Relaxed crystal structures

HgBeGeSe4 (I-4), relaxed in r2SCAN+rVV10:
{"group": "I-4", "cell": {"a": 5.673, "c": 10.347}, "sites": [["Hg", "2a", 0, 0, 0], ["Be", "2c", 0, 0.5, 0.25], ["Ge", "2b", 0, 0, 0.5], ["Se", "8g", 0.2236, 0.2325, 0.3539]]}

MgBeGeSe4 (I-4), relaxed in r2SCAN+rVV10:
{"group": "I-4", "cell": {"a": 5.634, "c": 10.284}, "sites": [["Mg", "2a", 0, 0, 0], ["Be", "2c", 0, 0.5, 0.25], ["Ge", "2b", 0, 0, 0.5], ["Se", "8g", 0.2288, 0.2388, 0.3575]]}

LiAlGeSe4 (I-4), relaxed in r2SCAN+rVV10:
{"group": "I-4", "cell": {"a": 5.332, "c": 11.855}, "sites": [["Al", "2a", 0, 0, 0], ["Li", "2c", 0, 0.5, 0.25], ["Ge", "2b", 0, 0, 0.5], ["Se", "8g", 0.2627, 0.2311, 0.3758]]}

MgBeGeSe4 (I-4), relaxed in r2SCAN+rVV10:
{"group": "I-4", "cell": {"a": 5.734, "c": 10.025}, "sites": [["Mg", "2a", 0, 0, 0], ["Ge", "2c", 0, 0.5, 0.25], ["Be", "2b", 0, 0, 0.5], ["Se", "8g", 0.225, 0.2258, 0.371]]}

CdBeGeSe4 (I-4), relaxed in r2SCAN+rVV10:
{"group": "I-4", "cell": {"a": 5.757, "c": 10.108}, "sites": [["Cd", "2a", 0, 0, 0], ["Ge", "2c", 0, 0.5, 0.25], ["Be", "2b", 0, 0, 0.5], ["Se", "8g", 0.2207, 0.22, 0.3675]]}
